Relaxed structures from a DFT study of an adlayer of acac on Al/Ir-terminated IrAl(110)

They can include metastable forms and reference structures, such as a clean host or a free molecule. Learned potentials proposed many of the starting structures, and made any amorphous part.

A slab (Al32C20H28Ir32O8), relaxed in rev-vdW-DF2 with the first 32 atoms held:
120
Lattice="10.4141 0 0 -3.4714 9.8185 0 0 0 27.5" pbc="T T F"
Ir 0.868 1.227 6
Al 3.471 1.227 6
Ir 6.075 1.227 6
Al 8.678 1.227 6
Al 0 3.682 6
Ir 2.603 3.682 6
Al 5.207 3.682 6
Ir 7.81 3.682 6
Ir -0.868 6.136 6
Al 1.736 6.136 6
Ir 4.339 6.136 6
Al 6.943 6.136 6
Al -1.736 8.591 6
Ir 0.868 8.591 6
Al 3.471 8.591 6
Ir 6.075 8.591 6
Al 0 0 8.126
Ir 2.603 0 8.126
Al 5.207 0 8.126
Ir 7.81 0 8.126
Ir -0.868 2.455 8.126
Al 1.736 2.455 8.126
Ir 4.339 2.455 8.126
Al 6.943 2.455 8.126
Al -1.736 4.909 8.126
Ir 0.868 4.909 8.126
Al 3.471 4.909 8.126
Ir 6.075 4.909 8.126
Ir -2.603 7.364 8.126
Al 0 7.364 8.126
Ir 2.603 7.364 8.126
Al 5.207 7.364 8.126
Al 3.478 1.226 10.233
Ir 6.084 1.221 10.199
Ir 2.587 3.682 10.19
Al 5.219 3.689 10.23
Ir 7.837 3.663 10.2
Al 1.742 6.135 10.233
Ir 4.348 6.13 10.2
Ir 0.851 8.592 10.191
Al 3.483 8.598 10.229
Ir 6.101 8.573 10.2
Al 8.666 1.25 10.276
Ir 0.86 1.252 10.259
Al -0.009 3.662 10.288
Ir -0.876 6.161 10.259
Al 6.93 6.159 10.276
Al -1.745 8.572 10.288
Ir 4.375 2.458 12.193
Ir 6.091 4.902 12.24
Ir 2.64 7.367 12.193
Ir 4.356 9.811 12.24
Al 10.353 0.029 12.325
Ir 0.944 4.855 12.261
Al 8.617 4.938 12.325
Ir -0.792 9.764 12.261
Ir 9.454 2.543 12.496
Al 3.506 4.875 12.547
Ir 7.718 7.452 12.496
Al 1.771 9.785 12.546
Al 1.814 2.383 12.657
Al 0.078 7.292 12.656
Al 6.866 2.45 12.955
Al 5.13 7.36 12.955
O 5.521 0.174 14.344
O 3.786 5.09 14.345
O 1.233 2.038 14.395
C -0.129 2.067 14.43
O 1.074 4.86 14.395
O -0.503 6.947 14.395
C -1.865 6.976 14.43
O -0.661 9.77 14.394
C -0.799 3.389 14.517
C -2.534 8.299 14.518
O 6.69 2.594 14.873
O 4.956 7.509 14.873
H 9.876 0.043 15.146
H 8.692 3.312 15.087
C 0.153 4.352 15.059
H 8.138 4.952 15.143
H 6.957 8.222 15.087
C -1.581 9.261 15.059
H 8.532 1.147 15.277
H 6.797 6.058 15.28
C 9.619 1.076 15.362
H 4.148 2.712 15.383
C 7.883 5.985 15.362
H 2.408 7.615 15.381
C 3.909 4.805 15.577
C 2.172 9.708 15.576
H 2.531 3.182 15.802
H 0.792 8.087 15.806
C 3.583 3.418 16.019
C 1.846 8.321 16.019
C 6.519 2.166 16.078
C 4.786 7.08 16.078
H 9.917 1.307 16.404
H 8.185 6.213 16.404
C 6.085 0.889 16.464
C 4.353 5.804 16.464
C 0.208 4.522 16.553
C -1.524 9.43 16.553
H 2.61 0.449 16.807
H 0.854 5.373 16.806
H 6.507 4.144 16.914
H 4.764 9.057 16.918
H 0.635 3.602 16.992
H -0.789 4.662 16.986
H -1.119 8.501 16.994
H -2.519 9.592 16.983
H 3.809 3.243 17.079
H 2.074 8.146 17.079
C 6.875 3.142 17.172
C 5.142 8.057 17.172
H 7.973 3.203 17.265
H 6.24 8.128 17.256
H 6.078 0.666 17.532
H 4.348 5.58 17.532
H 6.468 2.834 18.145
H 4.745 7.745 18.147

A slab (Al32C20H28Ir32O8), relaxed in rev-vdW-DF2 with the first 32 atoms held:
120
Lattice="10.4141 0 0 -3.4714 9.8185 0 0 0 27.5" pbc="T T F"
Ir 0.868 1.227 6
Al 3.471 1.227 6
Ir 6.075 1.227 6
Al 8.678 1.227 6
Al 0 3.682 6
Ir 2.603 3.682 6
Al 5.207 3.682 6
Ir 7.81 3.682 6
Ir -0.868 6.136 6
Al 1.736 6.136 6
Ir 4.339 6.136 6
Al 6.943 6.136 6
Al -1.736 8.591 6
Ir 0.868 8.591 6
Al 3.471 8.591 6
Ir 6.075 8.591 6
Al 0 0 8.126
Ir 2.603 0 8.126
Al 5.207 0 8.126
Ir 7.81 0 8.126
Ir -0.868 2.455 8.126
Al 1.736 2.455 8.126
Ir 4.339 2.455 8.126
Al 6.943 2.455 8.126
Al -1.736 4.909 8.126
Ir 0.868 4.909 8.126
Al 3.471 4.909 8.126
Ir 6.075 4.909 8.126
Ir -2.603 7.364 8.126
Al 0 7.364 8.126
Ir 2.603 7.364 8.126
Al 5.207 7.364 8.126
Ir 0.853 1.241 10.204
Ir 6.05 1.255 10.207
Ir 2.607 3.668 10.245
Al 5.21 3.669 10.235
Ir 7.835 3.657 10.212
Ir -0.882 6.15 10.204
Ir 4.314 6.164 10.207
Ir 0.871 8.577 10.245
Al 3.474 8.578 10.235
Ir 6.099 8.566 10.212
Al 3.451 1.238 10.27
Al 8.686 1.214 10.259
Al 0.001 3.697 10.272
Al 1.715 6.147 10.27
Al 6.95 6.123 10.259
Al -1.735 8.606 10.272
Ir 6.049 4.863 12.208
Ir 4.313 9.772 12.208
Al 5.218 0.002 12.303
Ir 2.518 0.086 12.288
Ir -0.851 2.459 12.337
Al 3.483 4.911 12.303
Ir 0.782 4.995 12.288
Ir -2.586 7.368 12.337
Ir 4.361 2.417 12.423
Ir 2.625 7.327 12.424
Al 6.985 2.425 12.573
Al 8.607 4.897 12.576
Al 5.249 7.334 12.573
Al 6.872 9.807 12.576
Al 1.684 2.549 12.698
Al -0.052 7.459 12.697
C 4.374 1.591 14.442
O 2.281 2.898 14.449
C 3.645 2.904 14.396
C 2.638 6.5 14.442
O 0.545 7.806 14.449
C 1.909 7.813 14.396
O 2.502 0.135 14.479
O 10.167 0.085 14.518
O 7.146 2.296 14.498
C -0.848 2.435 14.508
O 0.766 5.044 14.478
O 8.431 4.995 14.518
O 5.41 7.205 14.498
C -2.583 7.344 14.508
H -0.27 3.269 14.944
H -2.006 8.179 14.944
H 5.316 1.706 14.97
H 3.579 6.615 14.97
H 5.87 0.02 15.114
C 3.479 0.639 15.062
C -0.288 1.19 15.128
C 8.207 2.528 15.137
H 4.135 4.929 15.113
C 1.743 5.547 15.062
C -2.023 6.1 15.128
C 6.471 7.437 15.137
H 5.453 3.771 15.177
H 3.717 8.679 15.177
C 4.371 3.886 15.31
C 2.634 8.794 15.311
H 4.106 3.651 16.36
H 2.37 8.559 16.361
C 0.232 1.206 16.538
C -1.502 6.116 16.537
C 3.579 0.506 16.561
C 8.005 2.82 16.601
C 1.843 5.414 16.56
C 6.27 7.729 16.601
H 0.96 0.4 16.663
H 7.186 3.547 16.709
H -0.774 5.31 16.663
H 5.45 8.454 16.709
H 0.704 2.175 16.758
H -1.03 7.085 16.757
H 4.612 0.602 16.911
H 1.423 4.455 16.892
H 2.877 5.509 16.911
H -0.312 9.365 16.893
H 2.998 1.33 17.009
H 1.263 6.238 17.01
H 7.685 1.898 17.122
H 8.905 3.205 17.09
H 5.952 6.807 17.122
H 7.169 8.116 17.09
H 9.834 1.047 17.267
H 8.1 5.958 17.267

A slab (Al32C20H28Ir32O8), relaxed in rev-vdW-DF2 with the first 32 atoms held:
120
Lattice="10.4141 0 0 -3.4714 9.8185 0 0 0 27.5" pbc="T T F"
Ir 0.868 1.227 6
Al 3.471 1.227 6
Ir 6.075 1.227 6
Al 8.678 1.227 6
Al 0 3.682 6
Ir 2.603 3.682 6
Al 5.207 3.682 6
Ir 7.81 3.682 6
Ir -0.868 6.136 6
Al 1.736 6.136 6
Ir 4.339 6.136 6
Al 6.943 6.136 6
Al -1.736 8.591 6
Ir 0.868 8.591 6
Al 3.471 8.591 6
Ir 6.075 8.591 6
Al 0 0 8.126
Ir 2.603 0 8.126
Al 5.207 0 8.126
Ir 7.81 0 8.126
Ir -0.868 2.455 8.126
Al 1.736 2.455 8.126
Ir 4.339 2.455 8.126
Al 6.943 2.455 8.126
Al -1.736 4.909 8.126
Ir 0.868 4.909 8.126
Al 3.471 4.909 8.126
Ir 6.075 4.909 8.126
Ir -2.603 7.364 8.126
Al 0 7.364 8.126
Ir 2.603 7.364 8.126
Al 5.207 7.364 8.126
Ir 0.857 1.237 10.226
Ir 6.095 1.222 10.201
Ir 2.614 3.679 10.222
Al 5.201 3.659 10.21
Ir 7.837 3.66 10.204
Ir -0.847 6.131 10.201
Ir 4.328 6.146 10.226
Al -1.741 8.568 10.21
Ir 0.894 8.57 10.204
Ir 6.085 8.588 10.222
Al 3.492 1.228 10.263
Al 8.708 1.247 10.293
Al 0.004 3.671 10.251
Al 6.964 6.137 10.263
Al 1.766 6.156 10.294
Al 3.475 8.581 10.25
Ir 6.036 4.83 12.169
Ir -0.907 9.74 12.169
Ir 7.746 0.013 12.274
Ir 4.355 2.489 12.336
Ir 0.803 4.922 12.274
Ir -2.586 7.398 12.337
Ir -0.794 2.58 12.364
Ir 2.678 7.489 12.364
Al 1.831 2.369 12.548
Al 5.304 7.279 12.548
Al 5.143 0.025 12.551
Al 7.008 2.418 12.61
Al 8.613 4.934 12.551
Al 0.066 7.328 12.608
Al 10.31 0.027 12.67
Al 3.366 4.936 12.671
O 1.413 2.188 14.31
C 0.675 4.442 14.324
O 4.886 7.096 14.31
C 4.148 9.351 14.324
C 0.224 2.948 14.363
C 3.697 7.857 14.363
C 4.433 2.287 14.512
O 8.126 4.831 14.463
C -2.505 7.196 14.513
O 1.189 9.74 14.462
O 6.844 2.461 14.562
O 3.048 4.816 14.617
O -0.095 7.372 14.559
O 6.521 9.725 14.616
H 6.845 0.116 14.838
H -0.1 5.025 14.838
C 4.052 0.924 14.941
C 7.524 5.835 14.944
H 3.755 2.972 15.024
H 7.234 7.885 15.025
C 1.919 4.607 15.12
C 5.392 9.515 15.119
C 5.765 2.439 15.182
C -1.172 7.346 15.181
H 8.881 2.093 15.383
H 1.939 7.005 15.384
H 2.152 0.266 15.637
C -0.602 2.612 15.618
H 5.624 5.183 15.643
C 2.872 7.521 15.619
C 3.083 0.679 16.058
C 6.556 5.594 16.063
H -0.89 3.525 16.162
H 2.586 8.434 16.164
H 0.004 1.973 16.282
H 3.476 6.88 16.28
H 2.819 1.603 16.584
C 1.855 4.496 16.62
H 6.295 6.518 16.589
C 5.329 9.403 16.619
C 5.829 2.435 16.69
C -1.105 7.336 16.689
H 6.994 4.862 16.758
H 0.05 9.767 16.753
H 1.496 3.493 16.894
H 4.967 8.402 16.893
H 8.075 0.307 17.023
H 6.835 2.705 17.033
H 1.126 5.215 17.023
H -0.099 7.608 17.031
H 5.593 1.423 17.062
H 5.081 3.117 17.122
H 2.839 4.681 17.069
H -1.335 6.321 17.058
H -1.854 8.012 17.126
H 6.315 9.585 17.067

A slab (Al32C25H35Ir32O10), relaxed in rev-vdW-DF2 with the first 32 atoms held:
134
Lattice="10.4141 0 0 -3.4714 9.8185 0 0 0 27.5" pbc="T T F"
Ir 0.868 1.227 6
Al 3.471 1.227 6
Ir 6.075 1.227 6
Al 8.678 1.227 6
Al 0 3.682 6
Ir 2.603 3.682 6
Al 5.207 3.682 6
Ir 7.81 3.682 6
Ir -0.868 6.136 6
Al 1.736 6.136 6
Ir 4.339 6.136 6
Al 6.943 6.136 6
Al -1.736 8.591 6
Ir 0.868 8.591 6
Al 3.471 8.591 6
Ir 6.075 8.591 6
Al 0 0 8.126
Ir 2.603 0 8.126
Al 5.207 0 8.126
Ir 7.81 0 8.126
Ir -0.868 2.455 8.126
Al 1.736 2.455 8.126
Ir 4.339 2.455 8.126
Al 6.943 2.455 8.126
Al -1.736 4.909 8.126
Ir 0.868 4.909 8.126
Al 3.471 4.909 8.126
Ir 6.075 4.909 8.126
Ir -2.603 7.364 8.126
Al 0 7.364 8.126
Ir 2.603 7.364 8.126
Al 5.207 7.364 8.126
Ir 0.84 1.247 10.22
Al 3.485 1.193 10.243
Ir 6.057 1.237 10.202
Al 8.617 1.212 10.231
Al -0.017 3.675 10.245
Ir 7.814 3.684 10.236
Ir -0.865 6.137 10.185
Al 6.959 6.142 10.234
Al 1.746 6.159 10.234
Al -1.699 8.593 10.218
Ir 0.891 8.582 10.188
Ir 6.056 8.58 10.19
Ir 2.637 3.669 10.267
Al 5.227 3.678 10.274
Ir 4.342 6.136 10.268
Al 3.45 8.605 10.272
Ir 0.835 4.959 12.154
Ir -2.505 7.39 12.203
Ir 7.74 0.011 12.27
Ir 4.466 2.296 12.253
Ir 9.458 2.379 12.304
Ir 6.114 4.966 12.302
Ir 2.439 7.482 12.273
Ir -0.789 9.74 12.252
Al 6.941 9.769 12.289
Al 1.796 2.422 12.386
Al -1.658 4.919 12.544
Al 3.536 4.896 12.561
Al 5.264 7.439 12.569
Al 6.91 2.502 12.788
Al -0.017 7.362 13.029
Al 1.745 9.809 13.215
H 6.951 5.315 13.832
O 3.638 3.546 13.937
O 3.13 6.097 13.958
O 1.284 2.686 14.124
C 0.164 1.916 14.21
C 9.277 2.51 14.392
H 1.304 0.125 14.48
O 5.537 7.432 14.457
O -1.469 4.845 14.566
C 6.056 5.155 14.617
O 6.611 2.874 14.685
H 8.611 1.776 14.839
O 0.211 6.937 14.794
C 0.423 0.618 14.924
H -2.324 7.54 14.944
H 6.517 9.734 14.914
H 7.644 0.036 15.002
O 5.113 0.056 15.077
C -1.228 3.762 15.13
H 3.207 1.381 15.249
C 3.252 3.507 15.181
C 2.944 5.949 15.247
C 5.772 6.416 15.214
C 6.248 3.932 15.316
H -1.324 8.857 15.602
H 3.653 7.84 15.702
C 2.922 4.697 15.84
H 1.902 7.686 15.775
C -1.712 7.854 15.81
C 3.289 2.238 15.919
C -0.497 7.026 15.902
C 7.324 0.302 16.027
H 0.684 0.842 15.975
C 2.839 7.189 16.028
C 5.826 0.156 16.168
H 7.589 1.346 16.228
H 4.238 2.13 16.462
C -0.975 3.643 16.596
H 2.49 2.209 16.669
H 0.12 3.713 16.73
C 5.814 6.708 16.686
H -2.275 7.893 16.742
C 6.098 3.778 16.806
H 5.698 7.787 16.834
H 4.393 9.502 16.756
H 2.715 4.639 16.909
H 9.13 2.654 16.962
H 6.204 2.724 17.086
H 0.951 6.026 17.065
H 6.768 6.407 17.144
C -0.031 6.491 17.084
H 2.889 7.023 17.109
H 5.123 4.14 17.155
H -1.44 4.446 17.172
H 5.013 6.191 17.229
H 6.856 4.372 17.336
O -0.493 9.815 17.45
C 5.369 0.125 17.477
C 0.581 9.789 18.062
H 6.177 0.163 18.214
C -0.719 6.417 18.347
O -1.937 6.602 18.538
H 0.168 4.849 19.528
C 0.135 5.953 19.522
H 1.171 6.317 19.46
C 0.561 9.632 19.579
H 1.363 8.972 19.941
H -0.417 9.243 19.889
H 4.184 0.799 20.049
H -0.324 6.278 20.463

A slab (Al32C25H35Ir32O10), relaxed in rev-vdW-DF2 with the first 32 atoms held:
134
Lattice="10.4141 0 0 -3.4714 9.8185 0 0 0 27.5" pbc="T T F"
Ir 0.868 1.227 6
Al 3.471 1.227 6
Ir 6.075 1.227 6
Al 8.678 1.227 6
Al 0 3.682 6
Ir 2.603 3.682 6
Al 5.207 3.682 6
Ir 7.81 3.682 6
Ir -0.868 6.136 6
Al 1.736 6.136 6
Ir 4.339 6.136 6
Al 6.943 6.136 6
Al -1.736 8.591 6
Ir 0.868 8.591 6
Al 3.471 8.591 6
Ir 6.075 8.591 6
Al 0 0 8.126
Ir 2.603 0 8.126
Al 5.207 0 8.126
Ir 7.81 0 8.126
Ir -0.868 2.455 8.126
Al 1.736 2.455 8.126
Ir 4.339 2.455 8.126
Al 6.943 2.455 8.126
Al -1.736 4.909 8.126
Ir 0.868 4.909 8.126
Al 3.471 4.909 8.126
Ir 6.075 4.909 8.126
Ir -2.603 7.364 8.126
Al 0 7.364 8.126
Ir 2.603 7.364 8.126
Al 5.207 7.364 8.126
Ir 0.85 1.226 10.197
Al 3.482 1.205 10.21
Ir 6.078 1.215 10.175
Al 0.005 3.71 10.238
Ir 2.606 3.715 10.242
Al 5.181 3.665 10.228
Ir -0.87 6.13 10.206
Ir 4.362 6.117 10.242
Al -1.716 8.589 10.226
Ir 0.87 8.579 10.187
Al 3.474 8.583 10.217
Ir 6.09 8.584 10.219
Al 8.685 1.219 10.253
Ir 7.794 3.697 10.252
Al 1.732 6.148 10.299
Al 6.931 6.12 10.314
Ir 4.467 2.271 12.207
Ir -2.539 7.431 12.24
Ir 2.612 7.47 12.241
Ir -0.825 9.809 12.21
Ir 4.329 9.778 12.224
Al 1.856 2.441 12.257
Ir -0.836 2.509 12.273
Ir 0.749 4.955 12.318
Al 6.991 2.361 12.364
Ir 5.914 4.77 12.369
Al 8.604 4.974 12.588
Al 5.275 7.335 12.56
Al 10.38 0.029 12.659
Al 3.299 5.019 12.878
Al 0.097 7.441 12.88
Al 5.268 0.019 13.077
H 0.355 2.448 13.708
O 2.9 3.163 13.812
H -2.27 7.939 14.276
C 6.913 4.172 14.35
O 8.115 4.795 14.355
O 0.386 4.798 14.498
C 5.653 4.895 14.473
O 5.613 7.262 14.501
O 10.199 0.236 14.552
H 2.183 0.826 14.603
C -0.34 2.563 14.626
H 4.353 9.376 14.605
H 7.636 2.125 14.738
O 3.071 5.704 14.678
O 0.228 7.712 14.702
O 5.336 0.31 14.941
H 4.928 4.229 14.954
H 3.357 7.978 15.002
H 5.903 2.416 15.128
C 2.776 2.822 15.11
C 6.901 2.859 15.101
C 5.665 6.194 15.144
C -0.163 3.87 15.175
C -0.389 1.303 15.257
C -2.062 7.616 15.34
C 2.651 1.395 15.434
H -2.219 6.53 15.355
C 3.794 8.888 15.44
H 3.665 0.982 15.549
C -0.649 7.901 15.66
C 2.76 5.193 15.813
C 2.724 9.806 15.873
H -2.766 8.121 16.001
H 7.18 3.105 16.141
C 2.743 3.808 16.071
H 4.507 8.645 16.232
H 2.12 1.236 16.379
C -0.507 4.225 16.599
C 5.811 6.165 16.633
C 9.823 1.09 16.728
H -0.655 5.309 16.674
H 1.394 6.523 16.72
H 9.006 3.704 16.943
H 6.81 5.764 16.876
C 2.4 6.124 16.925
C -0.252 8.318 16.919
H 10.084 0.06 16.999
H 8.765 1.27 16.986
H 3.073 6.988 16.966
H 2.646 3.481 17.104
H 5.089 5.455 17.067
H 5.731 7.152 17.099
H 0.798 8.579 17.052
C 6.235 0.428 17.192
H 0.014 1.777 17.334
H 0.321 3.946 17.27
O 4.643 2.192 17.405
H 3.545 9.763 17.784
C 5.517 1.458 17.895
H 2.387 5.612 17.895
O -2.335 8.247 18.111
C -1.122 8.535 18.051
H 3.027 0.482 19.074
C 5.953 1.691 19.337
H 6.853 2.33 19.343
C -0.475 9.211 19.251
H 0.564 8.882 19.399
H 6.211 0.758 19.856
H 5.159 2.219 19.88
H -1.069 9.018 20.151

A slab (Al32C25H35Ir32O10), relaxed in rev-vdW-DF2 with the first 32 atoms held:
134
Lattice="10.4141 0 0 -3.4714 9.8185 0 0 0 27.5" pbc="T T F"
Ir 0.868 1.227 6
Al 3.471 1.227 6
Ir 6.075 1.227 6
Al 8.678 1.227 6
Al 0 3.682 6
Ir 2.603 3.682 6
Al 5.207 3.682 6
Ir 7.81 3.682 6
Ir -0.868 6.136 6
Al 1.736 6.136 6
Ir 4.339 6.136 6
Al 6.943 6.136 6
Al -1.736 8.591 6
Ir 0.868 8.591 6
Al 3.471 8.591 6
Ir 6.075 8.591 6
Al 0 0 8.126
Ir 2.603 0 8.126
Al 5.207 0 8.126
Ir 7.81 0 8.126
Ir -0.868 2.455 8.126
Al 1.736 2.455 8.126
Ir 4.339 2.455 8.126
Al 6.943 2.455 8.126
Al -1.736 4.909 8.126
Ir 0.868 4.909 8.126
Al 3.471 4.909 8.126
Ir 6.075 4.909 8.126
Ir -2.603 7.364 8.126
Al 0 7.364 8.126
Ir 2.603 7.364 8.126
Al 5.207 7.364 8.126
Ir 0.817 1.22 10.202
Al 3.482 1.197 10.223
Ir 6.059 1.232 10.205
Al -0.02 3.663 10.213
Ir 2.628 3.696 10.21
Ir -0.855 6.127 10.2
Al 6.95 6.15 10.234
Al -1.705 8.597 10.217
Ir 0.888 8.574 10.189
Ir 6.057 8.6 10.237
Al 8.64 1.22 10.266
Al 5.218 3.677 10.265
Ir 7.819 3.674 10.261
Al 1.745 6.145 10.253
Ir 4.355 6.13 10.267
Al 3.462 8.604 10.267
Ir 4.45 2.313 12.227
Ir 0.926 4.786 12.17
Ir -2.518 7.406 12.191
Ir -0.828 9.802 12.229
Ir 7.744 0.041 12.284
Al 1.776 2.37 12.272
Ir 6.09 4.93 12.312
Ir 2.486 7.447 12.26
Ir -0.859 2.437 12.363
Al -1.688 5.001 12.401
Al 5.266 7.399 12.537
Al 6.947 9.793 12.572
Al 3.46 4.926 12.653
Al 6.929 2.499 12.763
Al 0.004 7.45 12.887
Al 1.714 9.789 13.062
H 6.977 5.175 13.84
O 3.536 3.482 13.921
O -0.545 4.742 13.922
C 0.285 2.445 14.212
O 3.08 6.068 14.157
C -0.82 3.42 14.308
H 1.215 3.033 14.374
O 5.494 7.333 14.418
O -0.033 0.134 14.53
H 7.739 0.703 14.536
O 6.484 2.765 14.631
C 6.013 5.059 14.584
O 0.127 7.094 14.657
H -2.502 7.669 14.869
O 1.795 9.719 14.906
C 0.23 1.24 15.062
H 2.916 1.279 15.192
C 3.232 3.382 15.19
C 5.724 6.323 15.179
H 4.444 8.894 15.183
C 6.146 3.823 15.277
H -1.409 8.966 15.326
C 2.797 5.81 15.397
C 7.584 0.088 15.451
C 8.904 3.457 15.645
H 8.235 4.317 15.694
C -0.664 7.062 15.705
C -1.803 8 15.663
H 4.462 1.778 15.766
C 3.405 2.06 15.801
C 6.149 0.073 15.851
H 8.38 2.535 15.903
C 2.793 4.497 15.899
H 1.773 7.58 15.937
H 8.233 0.454 16.254
C 2.588 6.954 16.31
H 3.494 7.566 16.309
H -0.731 3.655 16.396
C 0.493 1.274 16.537
H 0.489 5.565 16.605
C 5.763 6.621 16.646
H -2.316 8.085 16.625
H 1.272 0.546 16.809
H 3.06 2.021 16.836
C 5.989 3.655 16.767
C -0.373 6.214 16.752
H 5.587 7.693 16.798
H 0.778 2.272 16.885
H 6.11 2.597 17.025
H 2.56 4.361 16.956
H 9.993 0.966 17.069
H 5.012 4.002 17.124
H 6.749 6.389 17.086
C 5.862 0.132 17.207
H 5.016 6.052 17.212
H 6.749 4.247 17.3
H 2.381 6.636 17.339
O 0.056 9.489 17.322
H 6.731 0.267 17.857
C 1.142 9.689 17.884
C -1.024 6.111 18.031
O -2.104 6.637 18.365
H 0.194 4.384 18.625
C -0.277 5.276 19.068
C 1.21 9.663 19.407
H 0.529 5.886 19.511
H 4.852 0.864 19.793
H 2.045 9.043 19.765
H 0.262 9.283 19.807
H -0.962 4.976 19.871

A slab (Al32C25H35Ir32O10), relaxed in rev-vdW-DF2 with the first 32 atoms held:
134
Lattice="10.4141 0 0 -3.4714 9.8185 0 0 0 27.5" pbc="T T F"
Ir 0.868 1.227 6
Al 3.471 1.227 6
Ir 6.075 1.227 6
Al 8.678 1.227 6
Al 0 3.682 6
Ir 2.603 3.682 6
Al 5.207 3.682 6
Ir 7.81 3.682 6
Ir -0.868 6.136 6
Al 1.736 6.136 6
Ir 4.339 6.136 6
Al 6.943 6.136 6
Al -1.736 8.591 6
Ir 0.868 8.591 6
Al 3.471 8.591 6
Ir 6.075 8.591 6
Al 0 0 8.126
Ir 2.603 0 8.126
Al 5.207 0 8.126
Ir 7.81 0 8.126
Ir -0.868 2.455 8.126
Al 1.736 2.455 8.126
Ir 4.339 2.455 8.126
Al 6.943 2.455 8.126
Al -1.736 4.909 8.126
Ir 0.868 4.909 8.126
Al 3.471 4.909 8.126
Ir 6.075 4.909 8.126
Ir -2.603 7.364 8.126
Al 0 7.364 8.126
Ir 2.603 7.364 8.126
Al 5.207 7.364 8.126
Ir 0.851 1.226 10.197
Al 3.482 1.205 10.21
Ir 6.078 1.215 10.175
Al 0.005 3.709 10.238
Ir 2.606 3.715 10.241
Al 5.181 3.665 10.228
Ir -0.869 6.13 10.206
Ir 4.362 6.116 10.242
Al -1.716 8.589 10.226
Ir 0.87 8.579 10.187
Al 3.474 8.583 10.217
Ir 6.09 8.584 10.219
Al 8.685 1.219 10.253
Ir 7.794 3.697 10.252
Al 1.732 6.148 10.299
Al 6.932 6.12 10.314
Ir 4.467 2.271 12.207
Ir -2.539 7.431 12.24
Ir 2.614 7.469 12.24
Ir -0.825 9.809 12.21
Ir 4.33 9.777 12.224
Al 1.857 2.442 12.258
Ir -0.836 2.508 12.273
Ir 0.75 4.955 12.318
Al 6.991 2.361 12.364
Ir 5.914 4.77 12.37
Al 8.605 4.975 12.588
Al 5.275 7.335 12.56
Al 10.38 0.029 12.659
Al 3.3 5.02 12.882
Al 0.097 7.44 12.877
Al 5.269 0.019 13.078
H 0.356 2.448 13.708
O 2.901 3.162 13.813
H -2.267 7.941 14.28
C 6.913 4.173 14.351
O 8.116 4.796 14.355
O 0.387 4.798 14.498
C 5.654 4.896 14.474
O 5.616 7.263 14.5
O 10.2 0.236 14.552
H 2.185 0.825 14.602
C -0.338 2.563 14.626
H 4.355 9.376 14.604
H 7.637 2.127 14.739
O 3.072 5.703 14.682
O 0.231 7.713 14.698
O 5.339 0.31 14.942
H 4.929 4.23 14.956
H 3.36 7.978 15.004
H 5.905 2.417 15.129
C 2.777 2.82 15.111
C 6.903 2.86 15.101
C 5.667 6.195 15.145
C -0.162 3.87 15.175
C -0.386 1.303 15.258
C -2.058 7.618 15.342
C 2.653 1.393 15.434
H -2.216 6.533 15.358
C 3.798 8.888 15.44
H 3.667 0.98 15.549
C -0.643 7.899 15.659
C 2.763 5.191 15.817
C 2.727 9.807 15.873
H -2.758 8.124 16.006
H 7.181 3.107 16.142
C 2.744 3.804 16.073
H 4.512 8.647 16.231
H 2.123 1.232 16.379
C -0.506 4.225 16.599
C 5.814 6.168 16.634
C 9.829 1.09 16.729
H -0.657 5.309 16.673
H 1.394 6.508 16.738
H 9.009 3.702 16.943
H 6.812 5.766 16.877
C 2.406 6.119 16.931
C -0.24 8.31 16.918
H 10.093 0.06 17
H 8.771 1.268 16.989
H 3.071 6.99 16.965
H 0.811 8.567 17.049
H 2.649 3.477 17.106
H 5.091 5.459 17.068
H 5.735 7.155 17.098
C 6.24 0.428 17.192
H 0.019 1.779 17.333
H 0.323 3.949 17.27
O 4.643 2.188 17.408
H 3.551 9.765 17.783
C 5.52 1.456 17.896
H 2.408 5.608 17.902
O -2.32 8.246 18.117
C -1.105 8.523 18.056
H 3.052 0.451 19.104
C 5.958 1.692 19.338
H 6.849 2.343 19.342
C -0.446 9.178 19.261
H 0.594 8.847 19.395
H 6.23 0.761 19.855
H 5.16 2.208 19.884
H -1.033 8.968 20.163
